Relaxed structures from a DFT study of an adlayer of OH on Ni/Si-terminated NiSi(010) (axes b < a < c)

They can include metastable forms and reference structures, such as a clean host or a free molecule. Learned potentials proposed many of the starting structures, and made any amorphous part.

A slab (H10Ni40O10Si40), relaxed in rev-vdW-DF2 with the first 32 atoms held:
100
Lattice="11.2008 0 0 -5.6004 10.3126 0 0 0 22.5" pbc="T T F"
Ni 1.742 0.04 6
Ni 7.342 0.04 6
Si -0.473 0.931 6
Si 5.128 0.931 6
Ni 1.058 2.618 6
Ni 6.659 2.618 6
Si 3.273 3.509 6
Si 8.873 3.509 6
Ni 1.742 5.196 6
Ni 7.343 5.196 6
Si -0.473 6.087 6
Si 5.128 6.087 6
Ni 1.058 7.774 6
Ni 6.659 7.774 6
Si -2.328 8.666 6
Si 3.273 8.666 6
Si 2.328 1.647 7.682
Si 7.928 1.647 7.682
Ni -1.058 2.538 7.682
Ni 4.542 2.538 7.682
Si 0.473 4.225 7.682
Si 6.073 4.225 7.682
Ni -1.742 5.117 7.682
Ni 3.858 5.117 7.682
Si -3.273 6.803 7.682
Si 2.328 6.803 7.682
Ni -1.058 7.695 7.682
Ni 4.542 7.695 7.682
Si 0.473 9.382 7.682
Si 6.073 9.382 7.682
Ni -1.742 10.273 7.682
Ni 3.858 10.273 7.682
Ni 1.758 0.041 9.346
Si 8.868 3.512 9.338
Ni 7.332 5.199 9.349
Si -0.454 6.105 9.335
Si 5.106 6.128 9.344
Ni 6.645 7.813 9.338
Ni 7.34 0.027 9.361
Si -0.455 0.916 9.353
Si 5.075 0.905 9.408
Ni 1.059 2.614 9.377
Ni 6.635 2.604 9.361
Si 3.248 3.506 9.353
Ni 1.748 5.228 9.38
Ni 1.091 7.788 9.35
Si -2.301 8.709 9.384
Si 3.311 8.678 9.373
Si 8.063 1.638 10.917
Si 5.898 4.244 10.912
Si -3.2 6.827 10.884
Si 2.369 1.589 11.034
Ni -1.053 2.518 11.041
Si 0.39 4.24 10.968
Ni -1.721 5.109 11.017
Ni 3.833 5.149 11.038
Ni -1.088 7.634 11.02
Si 0.391 9.355 10.965
Ni 4.477 2.5 11.054
Si 2.388 6.895 11.067
Ni 4.58 7.716 11.109
Si -5.109 9.419 11.073
Ni 3.934 10.247 11.069
Ni -1.729 10.176 11.274
Ni 7.333 0.117 12.341
Ni 6.715 2.7 12.259
Ni 7.292 5.212 12.263
Ni 1.085 2.712 12.424
Ni 1.696 5.261 12.399
Ni 6.768 7.758 12.497
Ni 1.02 7.879 12.539
Ni 1.691 0.118 12.598
Si 8.766 3.523 12.645
Si -0.381 0.994 12.71
Si 5.302 1.053 12.7
Si 3.179 3.578 12.685
Si -0.38 6.072 12.676
Si 5.224 6.094 12.654
Si 3.172 8.731 12.715
Si -2.007 9.063 13.311
O -2.97 7.749 13.819
H -2.42 6.92 14.028
O -0.552 8.699 14.133
O 9.282 3.463 14.243
O -1.124 5.959 14.187
O 4.692 6.14 14.243
O 10.225 0.959 14.286
O 3.782 3.633 14.256
O 3.762 8.691 14.288
O 4.969 1.226 14.364
O -2.829 10.183 14.418
H 9.589 2.568 14.547
H 4.381 2.881 14.5
H -1.321 5.021 14.468
H 4.335 5.261 14.546
H 9.915 0.065 14.582
H 4.071 0.899 14.643
H 4.08 7.792 14.566
H -0.156 9.443 14.629
H -3.317 9.732 15.132

A slab (H11Ni40O11Si40), relaxed in rev-vdW-DF2 with the first 32 atoms held:
102
Lattice="11.2008 0 0 -5.6004 10.3126 0 0 0 22.5" pbc="T T F"
Ni 1.742 0.04 6
Ni 7.342 0.04 6
Si -0.473 0.931 6
Si 5.128 0.931 6
Ni 1.058 2.618 6
Ni 6.659 2.618 6
Si 3.273 3.509 6
Si 8.873 3.509 6
Ni 1.742 5.196 6
Ni 7.343 5.196 6
Si -0.473 6.087 6
Si 5.128 6.087 6
Ni 1.058 7.774 6
Ni 6.659 7.774 6
Si -2.328 8.666 6
Si 3.273 8.666 6
Si 2.328 1.647 7.682
Si 7.928 1.647 7.682
Ni -1.058 2.538 7.682
Ni 4.542 2.538 7.682
Si 0.473 4.225 7.682
Si 6.073 4.225 7.682
Ni -1.742 5.117 7.682
Ni 3.858 5.117 7.682
Si -3.273 6.803 7.682
Si 2.328 6.803 7.682
Ni -1.058 7.695 7.682
Ni 4.542 7.695 7.682
Si 0.473 9.382 7.682
Si 6.073 9.382 7.682
Ni -1.742 10.273 7.682
Ni 3.858 10.273 7.682
Ni 7.36 0.033 9.329
Si 3.239 3.507 9.334
Si 5.141 6.115 9.315
Ni 6.68 7.805 9.301
Ni 1.74 0.032 9.377
Si 5.129 0.911 9.366
Si 10.679 0.884 9.423
Ni 1.025 2.598 9.363
Ni 6.662 2.599 9.377
Si 8.864 3.497 9.364
Ni 1.729 5.218 9.36
Ni 7.352 5.217 9.369
Si -0.496 6.146 9.354
Ni 1.059 7.82 9.361
Si -2.274 8.7 9.394
Si 3.341 8.727 9.41
Si 0.296 4.244 10.907
Si 5.946 4.241 10.905
Si 2.428 6.874 10.911
Si 2.423 1.623 10.953
Si 7.999 1.563 11.012
Ni 4.514 2.527 11.035
Ni 3.853 5.128 11.008
Ni -1.77 5.156 11.04
Si -3.235 6.902 10.962
Ni 4.594 7.631 11.026
Si 6.064 9.342 11.035
Ni -1.101 2.477 11.081
Si 0.489 9.439 11.05
Ni -1.658 10.254 11.123
Ni -1.072 7.733 11.188
Ni 3.906 10.15 11.329
Ni 1.118 2.734 12.301
Ni 6.71 2.749 12.347
Ni 7.278 5.244 12.307
Ni 1.667 5.253 12.258
Ni 1.84 0.037 12.423
Ni 1.126 7.79 12.486
Ni 7.261 0.158 12.592
Si 3.161 3.585 12.646
Ni 6.637 7.787 12.596
Si -0.207 1.002 12.678
Si 5.232 1.115 12.713
Si 8.783 3.576 12.683
Si 5.191 6.032 12.652
Si -0.399 6.095 12.675
Si -2.081 8.803 13.022
Si 3.493 9.183 13.458
O 2.531 7.822 13.846
O -3.145 7.762 13.943
H 3.07 6.989 13.984
O 4.501 6.054 14.205
H -2.681 6.912 14.167
O -0.595 1.216 14.345
O 4.712 1.274 14.307
O -1.846 3.569 14.275
O 3.654 3.617 14.254
O -1.015 6.074 14.254
O 4.93 8.799 14.29
O -0.99 9.037 14.32
H -1.273 2.804 14.53
H -1.238 5.143 14.542
H 4.238 5.126 14.497
O 2.583 10.228 14.48
H 4.051 2.752 14.563
H 8.656 0.751 14.668
H 4.689 0.389 14.752
H 4.867 7.979 14.824
H -0.225 0.501 14.902
H -0.849 8.23 14.852

A slab (H11Ni40O11Si40), relaxed in rev-vdW-DF2 with the first 32 atoms held:
102
Lattice="11.2008 0 0 -5.6004 10.3126 0 0 0 22.5" pbc="T T F"
Ni 1.742 0.04 6
Ni 7.342 0.04 6
Si -0.473 0.931 6
Si 5.128 0.931 6
Ni 1.058 2.618 6
Ni 6.659 2.618 6
Si 3.273 3.509 6
Si 8.873 3.509 6
Ni 1.742 5.196 6
Ni 7.343 5.196 6
Si -0.473 6.087 6
Si 5.128 6.087 6
Ni 1.058 7.774 6
Ni 6.659 7.774 6
Si -2.328 8.666 6
Si 3.273 8.666 6
Si 2.328 1.647 7.682
Si 7.928 1.647 7.682
Ni -1.058 2.538 7.682
Ni 4.542 2.538 7.682
Si 0.473 4.225 7.682
Si 6.073 4.225 7.682
Ni -1.742 5.117 7.682
Ni 3.858 5.117 7.682
Si -3.273 6.803 7.682
Si 2.328 6.803 7.682
Ni -1.058 7.695 7.682
Ni 4.542 7.695 7.682
Si 0.473 9.382 7.682
Si 6.073 9.382 7.682
Ni -1.742 10.273 7.682
Ni 3.858 10.273 7.682
Ni 7.363 0.035 9.342
Si 5.159 0.932 9.342
Si 3.256 3.515 9.327
Si 8.853 3.502 9.35
Si -0.494 6.136 9.347
Si 5.145 6.105 9.323
Ni 1.054 7.817 9.35
Ni 6.683 7.796 9.318
Ni 1.725 0.02 9.396
Si 10.678 0.88 9.424
Ni 1.029 2.596 9.356
Ni 6.668 2.628 9.384
Ni 1.725 5.209 9.355
Ni 7.351 5.228 9.361
Si -2.293 8.683 9.372
Si 3.321 8.711 9.403
Si 2.457 1.658 10.923
Si 0.291 4.245 10.905
Si 2.401 6.845 10.908
Si 7.978 1.57 11.037
Ni -1.119 2.491 11.046
Ni 4.547 2.555 11.029
Si 6.007 4.279 10.983
Ni -1.785 5.147 11.035
Ni 3.852 5.115 11.001
Si -3.236 6.891 11.015
Ni 4.555 7.613 11.024
Ni -1.663 10.278 11.037
Ni -1.036 7.719 11.12
Si 6.028 9.298 11.059
Si 0.489 9.427 11.076
Ni 3.879 10.149 11.312
Ni 1.107 2.715 12.269
Ni 1.653 5.236 12.284
Ni 1.768 0.126 12.363
Ni 6.692 2.719 12.403
Ni 7.26 5.298 12.511
Ni 1.147 7.765 12.515
Ni 7.257 0.141 12.62
Si 3.153 3.555 12.634
Si 5.122 6.073 12.649
Si -0.282 1.037 12.69
Si 5.195 1.045 12.69
Si 8.764 3.586 12.673
Si -0.417 6.102 12.674
Ni 6.709 7.824 12.673
Si -2.338 8.804 12.708
Si 3.524 9.198 13.485
O 2.606 7.81 13.819
O 7.607 6.496 14.091
H 3.16 7.005 14.062
O 3.664 3.528 14.234
O 4.5 5.989 14.213
O -1.058 6.112 14.235
O 4.606 1.083 14.264
O -0.635 1.215 14.334
O -1.818 3.509 14.253
H -2.084 6.251 14.272
O -1.711 8.847 14.273
O 4.962 8.817 14.285
H -0.961 2.152 14.506
H 3.991 2.636 14.538
H -1.396 4.364 14.53
H 4.253 5.053 14.476
O 2.579 10.213 14.499
H 4.359 0.184 14.606
H -1.271 8.028 14.59
H 8.665 0.718 14.729
H 6.97 6.33 14.81
H 5.311 9.561 14.815

A slab (H11Ni40O11Si40), relaxed in rev-vdW-DF2 with the first 32 atoms held:
102
Lattice="11.2008 0 0 -5.6004 10.3126 0 0 0 22.5" pbc="T T F"
Ni 1.742 0.04 6
Ni 7.342 0.04 6
Si -0.473 0.931 6
Si 5.128 0.931 6
Ni 1.058 2.618 6
Ni 6.659 2.618 6
Si 3.273 3.509 6
Si 8.873 3.509 6
Ni 1.742 5.196 6
Ni 7.343 5.196 6
Si -0.473 6.087 6
Si 5.128 6.087 6
Ni 1.058 7.774 6
Ni 6.659 7.774 6
Si -2.328 8.666 6
Si 3.273 8.666 6
Si 2.328 1.647 7.682
Si 7.928 1.647 7.682
Ni -1.058 2.538 7.682
Ni 4.542 2.538 7.682
Si 0.473 4.225 7.682
Si 6.073 4.225 7.682
Ni -1.742 5.117 7.682
Ni 3.858 5.117 7.682
Si -3.273 6.803 7.682
Si 2.328 6.803 7.682
Ni -1.058 7.695 7.682
Ni 4.542 7.695 7.682
Si 0.473 9.382 7.682
Si 6.073 9.382 7.682
Ni -1.742 10.273 7.682
Ni 3.858 10.273 7.682
Ni 7.366 0.041 9.332
Si 5.154 0.92 9.334
Si 3.269 3.516 9.325
Ni 1.748 5.205 9.329
Si -0.478 6.126 9.338
Ni 1.713 0.044 9.371
Si 10.648 0.907 9.424
Ni 1.026 2.606 9.352
Ni 6.668 2.618 9.377
Si 8.862 3.495 9.361
Ni 7.35 5.219 9.378
Si 5.124 6.117 9.35
Ni 1.06 7.807 9.364
Ni 6.69 7.789 9.361
Si -2.305 8.701 9.358
Si 3.294 8.699 9.402
Si 2.433 1.681 10.931
Si 0.359 4.231 10.895
Si 7.964 1.587 11.037
Ni 4.558 2.527 11.009
Si 5.98 4.256 10.957
Ni -1.724 5.105 11.042
Si 2.341 6.792 10.976
Si -3.138 6.865 11.008
Ni 4.487 7.625 11.024
Si 5.938 9.364 10.977
Ni -1.673 10.284 11.044
Ni -1.11 2.494 11.093
Ni 3.839 5.12 11.059
Ni -0.997 7.759 11.061
Si 0.499 9.472 11.066
Ni 3.833 10.169 11.352
Ni 1.736 0.102 12.299
Ni 1.157 2.727 12.411
Ni 6.678 2.738 12.42
Ni 7.304 5.273 12.369
Ni 6.691 7.842 12.412
Ni 1.629 5.18 12.47
Ni 1.107 7.813 12.515
Ni 7.233 0.185 12.642
Si 3.298 3.53 12.619
Si -0.464 6.191 12.643
Si -0.273 1.029 12.718
Si 5.169 1.036 12.701
Si 8.772 3.574 12.71
Si 5.227 6.125 12.666
Si -2.408 8.748 12.676
Si 3.471 9.23 13.537
O 2.501 7.86 13.877
O 0.859 3.97 13.954
H 3.04 7.031 14.018
O 4.513 6.093 14.219
O -1.062 6.257 14.207
O 4.544 1.037 14.261
H -0.826 3.541 14.332
O 3.716 3.539 14.259
O -1.817 3.654 14.267
O -1.857 8.786 14.261
O -0.606 1.138 14.372
O 4.861 8.842 14.418
H 4.327 5.168 14.537
H -1.47 5.408 14.516
O 2.539 10.293 14.513
H 4.274 0.135 14.579
H 4.016 2.641 14.574
H 1.566 3.791 14.605
H -1.557 7.895 14.581
H 8.632 0.804 14.723
H 4.861 7.945 14.811
H 10.932 0.35 14.852

A slab (H11Ni40O11Si40), relaxed in rev-vdW-DF2 with the first 32 atoms held:
102
Lattice="11.2008 0 0 -5.6004 10.3126 0 0 0 22.5" pbc="T T F"
Ni 1.742 0.04 6
Ni 7.342 0.04 6
Si -0.473 0.931 6
Si 5.128 0.931 6
Ni 1.058 2.618 6
Ni 6.659 2.618 6
Si 3.273 3.509 6
Si 8.873 3.509 6
Ni 1.742 5.196 6
Ni 7.343 5.196 6
Si -0.473 6.087 6
Si 5.128 6.087 6
Ni 1.058 7.774 6
Ni 6.659 7.774 6
Si -2.328 8.666 6
Si 3.273 8.666 6
Si 2.328 1.647 7.682
Si 7.928 1.647 7.682
Ni -1.058 2.538 7.682
Ni 4.542 2.538 7.682
Si 0.473 4.225 7.682
Si 6.073 4.225 7.682
Ni -1.742 5.117 7.682
Ni 3.858 5.117 7.682
Si -3.273 6.803 7.682
Si 2.328 6.803 7.682
Ni -1.058 7.695 7.682
Ni 4.542 7.695 7.682
Si 0.473 9.382 7.682
Si 6.073 9.382 7.682
Ni -1.742 10.273 7.682
Ni 3.858 10.273 7.682
Si -0.463 0.939 9.346
Si 5.142 0.944 9.336
Ni 6.654 2.657 9.346
Ni 7.357 5.22 9.344
Ni 1.013 7.769 9.323
Ni 1.763 0.042 9.363
Ni 7.352 0.047 9.36
Ni 1.095 2.625 9.362
Si 3.31 3.532 9.365
Si 8.882 3.565 9.393
Ni 1.71 5.183 9.363
Si -0.575 6.084 9.417
Si 5.133 6.112 9.357
Ni 6.667 7.779 9.386
Si -2.312 8.648 9.375
Si 3.283 8.691 9.364
Si 7.986 1.67 10.924
Si 0.279 4.229 10.937
Si 2.395 6.82 10.86
Si 2.511 1.675 10.956
Ni -1.097 2.474 10.986
Si 6.072 4.316 11.046
Ni 3.908 5.125 11.039
Si 0.407 9.374 10.979
Si 5.998 9.401 10.951
Ni -1.693 10.241 11.045
Ni 4.639 2.549 11.071
Si -3.25 6.783 11.068
Ni -1.077 7.652 11.12
Ni 4.458 7.726 11.143
Ni 3.896 10.279 11.107
Ni -1.823 5.028 11.404
Ni 1.724 5.209 12.237
Ni 1.139 2.71 12.295
Ni 7.388 0.031 12.363
Ni 1.722 0.135 12.358
Ni 1.14 7.815 12.418
Ni 6.745 2.668 12.483
Ni 6.632 7.902 12.457
Si 5.293 0.934 12.643
Si -0.314 1.075 12.649
Ni 7.159 5.362 12.631
Si 3.213 3.547 12.662
Si -0.29 6.123 12.723
Si 5.101 6.177 12.723
Si -2.45 8.73 12.713
Si 3.519 8.826 12.987
Si -2.207 4.174 13.604
O 8.079 2.755 13.912
O 2.42 7.826 13.892
H 8.666 1.961 14.065
O 4.747 0.932 14.229
O 10.253 1.236 14.23
O 3.788 3.488 14.246
H 2.851 6.967 14.154
O 4.434 6.093 14.291
O -1.88 8.752 14.29
O 4.609 9.031 14.306
O -0.518 6.474 14.366
H 4.374 0.054 14.518
H 4.113 2.591 14.519
O 8.047 5.287 14.506
O -0.904 3.913 14.629
H 4.274 5.149 14.567
H -1.392 7.929 14.568
H 10.275 0.345 14.677
H -0.642 2.971 14.73
H -0.467 5.677 14.941
H 4.665 8.24 14.876
H 7.525 4.901 15.233

A slab (H12Ni40O12Si40), relaxed in rev-vdW-DF2 with the first 32 atoms held:
104
Lattice="11.2008 0 0 -5.6004 10.3126 0 0 0 22.5" pbc="T T F"
Ni 1.742 0.04 6
Ni 7.342 0.04 6
Si -0.473 0.931 6
Si 5.128 0.931 6
Ni 1.058 2.618 6
Ni 6.659 2.618 6
Si 3.273 3.509 6
Si 8.873 3.509 6
Ni 1.742 5.196 6
Ni 7.343 5.196 6
Si -0.473 6.087 6
Si 5.128 6.087 6
Ni 1.058 7.774 6
Ni 6.659 7.774 6
Si -2.328 8.666 6
Si 3.273 8.666 6
Si 2.328 1.647 7.682
Si 7.928 1.647 7.682
Ni -1.058 2.538 7.682
Ni 4.542 2.538 7.682
Si 0.473 4.225 7.682
Si 6.073 4.225 7.682
Ni -1.742 5.117 7.682
Ni 3.858 5.117 7.682
Si -3.273 6.803 7.682
Si 2.328 6.803 7.682
Ni -1.058 7.695 7.682
Ni 4.542 7.695 7.682
Si 0.473 9.382 7.682
Si 6.073 9.382 7.682
Ni -1.742 10.273 7.682
Ni 3.858 10.273 7.682
Ni 7.353 0.054 9.332
Si 5.142 0.949 9.33
Ni 1.062 2.614 9.347
Si 3.286 3.537 9.347
Ni 7.377 5.209 9.334
Si 5.162 6.102 9.328
Ni 1.02 7.784 9.329
Ni 1.734 0.04 9.364
Si 10.668 0.934 9.413
Ni 6.667 2.646 9.358
Si 8.902 3.542 9.418
Ni 1.706 5.193 9.361
Si -0.562 6.082 9.414
Ni 6.695 7.782 9.366
Si -2.313 8.652 9.366
Si 3.29 8.733 9.38
Si 2.426 6.84 10.849
Si 2.5 1.682 10.914
Si 0.282 4.213 10.938
Si 7.962 1.636 10.967
Ni 4.615 2.579 11.044
Si 6.076 4.326 11.016
Ni 3.917 5.133 11.015
Ni 4.517 7.669 10.976
Si 0.411 9.419 10.973
Si 5.952 9.4 10.951
Ni -1.703 10.243 11.011
Ni -1.117 2.452 11.065
Si -3.213 6.78 11.051
Ni -1.046 7.662 11.107
Ni -1.803 5.017 11.403
Ni 3.848 10.222 11.378
Ni 1.738 5.223 12.21
Ni 1.756 0.117 12.297
Ni 1.165 2.71 12.288
Ni 1.19 7.846 12.389
Ni 6.646 7.896 12.41
Ni 7.184 0.144 12.474
Ni 6.664 2.698 12.472
Si 3.222 3.572 12.649
Ni 7.169 5.359 12.606
Si -0.242 1.043 12.721
Si 5.122 0.996 12.658
Si -0.254 6.152 12.708
Si 5.123 6.208 12.664
Si -2.434 8.716 12.686
Si 3.44 9.3 13.508
Si -2.226 4.135 13.598
O 7.961 2.792 13.929
O 2.468 7.939 13.875
H 2.999 7.107 14.052
H 8.287 1.9 14.219
O 3.78 3.584 14.245
O 4.418 6.179 14.228
O 4.593 0.992 14.257
O -1.873 8.738 14.27
O 8.088 0.137 14.412
O -0.54 1.29 14.38
O -0.478 6.472 14.356
H 4.24 0.103 14.535
H 4.231 5.246 14.529
O 8.064 5.316 14.468
H -1.387 7.913 14.546
O 4.742 9.001 14.544
H 4.05 2.688 14.573
H -0.626 2.963 14.721
O -0.957 3.894 14.653
H 4.855 8.068 14.817
H 10.807 0.486 14.926
H -0.483 5.65 14.9
H 1.925 10.071 15.114
H 7.533 4.964 15.205

A slab (H12Ni40O12Si40), relaxed in rev-vdW-DF2 with the first 32 atoms held:
104
Lattice="11.2008 0 0 -5.6004 10.3126 0 0 0 22.5" pbc="T T F"
Ni 1.742 0.04 6
Ni 7.342 0.04 6
Si -0.473 0.931 6
Si 5.128 0.931 6
Ni 1.058 2.618 6
Ni 6.659 2.618 6
Si 3.273 3.509 6
Si 8.873 3.509 6
Ni 1.742 5.196 6
Ni 7.343 5.196 6
Si -0.473 6.087 6
Si 5.128 6.087 6
Ni 1.058 7.774 6
Ni 6.659 7.774 6
Si -2.328 8.666 6
Si 3.273 8.666 6
Si 2.328 1.647 7.682
Si 7.928 1.647 7.682
Ni -1.058 2.538 7.682
Ni 4.542 2.538 7.682
Si 0.473 4.225 7.682
Si 6.073 4.225 7.682
Ni -1.742 5.117 7.682
Ni 3.858 5.117 7.682
Si -3.273 6.803 7.682
Si 2.328 6.803 7.682
Ni -1.058 7.695 7.682
Ni 4.542 7.695 7.682
Si 0.473 9.382 7.682
Si 6.073 9.382 7.682
Ni -1.742 10.273 7.682
Ni 3.858 10.273 7.682
Ni 7.369 0.034 9.343
Si 5.167 0.928 9.329
Si 3.263 3.51 9.314
Ni 1.741 5.207 9.319
Si -0.495 6.14 9.345
Si 5.126 6.11 9.337
Ni 6.677 7.794 9.327
Ni 1.71 0.032 9.404
Si 10.669 0.879 9.426
Ni 1.029 2.6 9.363
Ni 6.675 2.63 9.384
Si 8.857 3.511 9.351
Ni 7.348 5.232 9.368
Ni 1.061 7.809 9.371
Si -2.31 8.699 9.358
Si 3.313 8.695 9.414
Si 2.436 1.684 10.945
Si 0.338 4.26 10.877
Si 7.992 1.588 11.035
Ni -1.101 2.508 11.044
Ni 4.572 2.546 11.001
Si 6.01 4.286 10.982
Ni 3.823 5.107 11.029
Si 2.347 6.788 10.964
Si -3.219 6.887 11.013
Ni 4.527 7.608 11.041
Ni -1.672 10.301 11.031
Ni -1.754 5.14 11.063
Ni -1.037 7.756 11.082
Si 6.011 9.293 11.068
Si 0.492 9.45 11.072
Ni 3.871 10.158 11.319
Ni 1.752 0.13 12.36
Ni 6.706 2.736 12.41
Ni 1.124 2.751 12.378
Ni 1.61 5.197 12.466
Ni 7.261 5.302 12.517
Ni 1.129 7.79 12.52
Ni 7.265 0.161 12.617
Si 3.264 3.521 12.587
Si -0.285 1.044 12.696
Si 5.206 1.051 12.678
Si 8.776 3.601 12.704
Si 5.113 6.078 12.659
Si -0.479 6.201 12.668
Ni 6.716 7.807 12.662
Si -2.349 8.824 12.691
Si 3.495 9.219 13.527
O 2.583 7.817 13.828
O 0.83 4.005 13.938
O 7.555 6.503 14.097
H 3.14 7.018 14.07
O 3.653 3.496 14.232
O 4.501 5.983 14.23
O -1.057 6.292 14.228
O 4.617 1.087 14.253
O 10.511 1.149 14.333
O -1.764 3.519 14.251
H -0.84 3.919 14.314
H -2.07 6.242 14.319
O 4.907 8.81 14.345
O -1.728 8.887 14.252
H -1.085 2.056 14.512
H 3.997 2.6 14.524
H 4.265 5.048 14.489
O 2.498 10.201 14.527
H 4.352 0.183 14.577
H 1.525 3.825 14.601
H -1.317 8.039 14.557
H 8.544 0.713 14.796
H 6.888 6.33 14.788
H 5.286 9.57 14.827

A slab (H12Ni40O12Si40), relaxed in rev-vdW-DF2 with the first 32 atoms held:
104
Lattice="11.2008 0 0 -5.6004 10.3126 0 0 0 22.5" pbc="T T F"
Ni 1.742 0.04 6
Ni 7.342 0.04 6
Si -0.473 0.931 6
Si 5.128 0.931 6
Ni 1.058 2.618 6
Ni 6.659 2.618 6
Si 3.273 3.509 6
Si 8.873 3.509 6
Ni 1.742 5.196 6
Ni 7.343 5.196 6
Si -0.473 6.087 6
Si 5.128 6.087 6
Ni 1.058 7.774 6
Ni 6.659 7.774 6
Si -2.328 8.666 6
Si 3.273 8.666 6
Si 2.328 1.647 7.682
Si 7.928 1.647 7.682
Ni -1.058 2.538 7.682
Ni 4.542 2.538 7.682
Si 0.473 4.225 7.682
Si 6.073 4.225 7.682
Ni -1.742 5.117 7.682
Ni 3.858 5.117 7.682
Si -3.273 6.803 7.682
Si 2.328 6.803 7.682
Ni -1.058 7.695 7.682
Ni 4.542 7.695 7.682
Si 0.473 9.382 7.682
Si 6.073 9.382 7.682
Ni -1.742 10.273 7.682
Ni 3.858 10.273 7.682
Ni 7.358 0.038 9.347
Si 5.164 0.924 9.336
Ni 1.012 2.583 9.336
Si 3.245 3.515 9.298
Ni 1.722 5.226 9.349
Si 5.149 6.109 9.312
Ni 6.689 7.792 9.327
Ni 1.715 0.008 9.395
Si 10.644 0.894 9.448
Ni 6.674 2.633 9.379
Si 8.875 3.523 9.373
Ni 7.371 5.234 9.372
Si -0.538 6.154 9.389
Ni 1.04 7.822 9.362
Si -2.28 8.671 9.393
Si 3.317 8.722 9.395
Si 0.307 4.24 10.831
Si 2.468 1.653 10.88
Si 2.398 6.882 10.911
Si 7.965 1.593 11.033
Ni 4.562 2.549 10.991
Si 6.001 4.295 10.961
Ni 3.837 5.11 10.956
Si -3.233 6.878 11.027
Ni 4.543 7.623 11.005
Si 5.991 9.32 11.045
Ni -1.671 10.271 11.048
Ni -1.142 2.525 11.102
Si 0.483 9.432 11.084
Ni -1.723 5.165 11.214
Ni -1.044 7.706 11.198
Ni 3.844 10.16 11.352
Ni 1.115 2.694 12.207
Ni 1.74 5.202 12.231
Ni 1.715 0.166 12.342
Ni 6.669 2.747 12.397
Ni 7.204 5.313 12.533
Ni 1.1 7.758 12.502
Ni 7.242 0.182 12.627
Si 3.196 3.506 12.569
Si 5.054 6.083 12.619
Ni 6.661 7.823 12.63
Si -0.321 1.071 12.733
Si 5.177 1.066 12.687
Si -2.412 8.857 12.719
Si 8.724 3.605 12.75
Si -0.662 6.19 13
Si 3.443 9.223 13.555
O 0.532 5.145 13.777
O 2.54 7.812 13.865
O 7.293 6.562 14.146
H 3.134 7.024 14.071
O 3.604 3.524 14.204
O 4.445 5.985 14.197
O 4.609 1.126 14.266
O -1.884 8.997 14.314
O 10.528 1.229 14.379
O 9.244 3.495 14.369
H 4.189 5.043 14.435
H -2.501 6.47 14.447
O 4.853 8.841 14.383
H 3.962 2.644 14.518
O -1.459 6.395 14.469
O 2.472 10.234 14.549
H 4.281 0.239 14.586
H -1.007 2.152 14.58
H 0.846 5.485 14.638
H -1.684 4.365 14.74
H -1.557 8.147 14.703
H 8.531 0.746 14.801
H 6.565 6.404 14.778
H 5.236 9.61 14.849

A slab (H14Ni40O14Si40), relaxed in rev-vdW-DF2 with the first 32 atoms held:
108
Lattice="11.2008 0 0 -5.6004 10.3126 0 0 0 22.5" pbc="T T F"
Ni 1.742 0.04 6
Ni 7.342 0.04 6
Si -0.473 0.931 6
Si 5.128 0.931 6
Ni 1.058 2.618 6
Ni 6.659 2.618 6
Si 3.273 3.509 6
Si 8.873 3.509 6
Ni 1.742 5.196 6
Ni 7.343 5.196 6
Si -0.473 6.087 6
Si 5.128 6.087 6
Ni 1.058 7.774 6
Ni 6.659 7.774 6
Si -2.328 8.666 6
Si 3.273 8.666 6
Si 2.328 1.647 7.682
Si 7.928 1.647 7.682
Ni -1.058 2.538 7.682
Ni 4.542 2.538 7.682
Si 0.473 4.225 7.682
Si 6.073 4.225 7.682
Ni -1.742 5.117 7.682
Ni 3.858 5.117 7.682
Si -3.273 6.803 7.682
Si 2.328 6.803 7.682
Ni -1.058 7.695 7.682
Ni 4.542 7.695 7.682
Si 0.473 9.382 7.682
Si 6.073 9.382 7.682
Ni -1.742 10.273 7.682
Ni 3.858 10.273 7.682
Ni 1.754 0.04 9.329
Ni 7.324 0.037 9.33
Ni 7.375 5.221 9.328
Si 5.164 6.122 9.309
Ni 1.055 7.797 9.322
Ni 6.7 7.811 9.344
Si 5.057 0.914 9.41
Si 10.684 0.918 9.412
Ni 1.064 2.6 9.36
Ni 6.637 2.615 9.356
Si 3.268 3.505 9.351
Si 8.884 3.549 9.395
Ni 1.722 5.204 9.352
Si -0.543 6.106 9.396
Si -2.274 8.71 9.426
Si 3.328 8.758 9.399
Si 2.484 6.873 10.831
Si 8.002 1.613 10.899
Si 0.282 4.243 10.895
Si 6.018 4.308 10.939
Si 2.448 1.613 10.97
Ni -1.117 2.487 11.033
Ni 3.901 5.131 10.979
Si -3.216 6.824 10.98
Ni 4.607 7.702 10.998
Si 0.381 9.402 10.97
Si -5.136 9.456 11.01
Ni 4.575 2.544 11.069
Ni -1.05 7.628 11.082
Ni -1.795 5.068 11.4
Ni -1.737 10.159 11.36
Ni 3.905 10.221 11.355
Ni 1.747 5.251 12.169
Ni 1.125 2.769 12.287
Ni 7.239 0.138 12.404
Ni 6.756 2.748 12.362
Ni 1.207 7.843 12.358
Ni 1.664 0.2 12.516
Ni 7.157 5.325 12.488
Ni 6.649 7.857 12.484
Si 3.197 3.591 12.648
Si 5.107 6.162 12.637
Si -0.326 1.135 12.732
Si 5.255 1.097 12.72
Si -0.229 6.151 12.697
Si -2.186 9.252 13.534
Si 3.445 9.286 13.463
Si -2.213 4.148 13.554
O 7.962 2.825 13.907
O -3.216 7.937 13.914
O 2.481 7.926 13.86
H 3.014 7.094 14.025
H 8.278 1.934 14.205
O 4.444 6.172 14.215
H -2.916 7.031 14.198
O 3.712 3.651 14.255
O 2.498 0.115 14.422
O 8.076 0.113 14.374
O -0.651 1.343 14.396
O 5.031 1.385 14.381
O 8.054 5.344 14.426
O -0.466 6.436 14.355
H 4.198 5.235 14.491
O 4.761 9.005 14.504
H 4.183 2.824 14.556
O -0.896 9.034 14.581
O -0.983 3.924 14.666
H -0.607 8.088 14.684
H -0.674 2.987 14.764
H 4.822 8.082 14.825
H 10.618 0.519 14.924
H 4.909 0.569 14.914
H -0.442 5.598 14.88
H 1.847 10.009 14.995
H -3.687 10.021 15.089
H 7.517 4.985 15.158
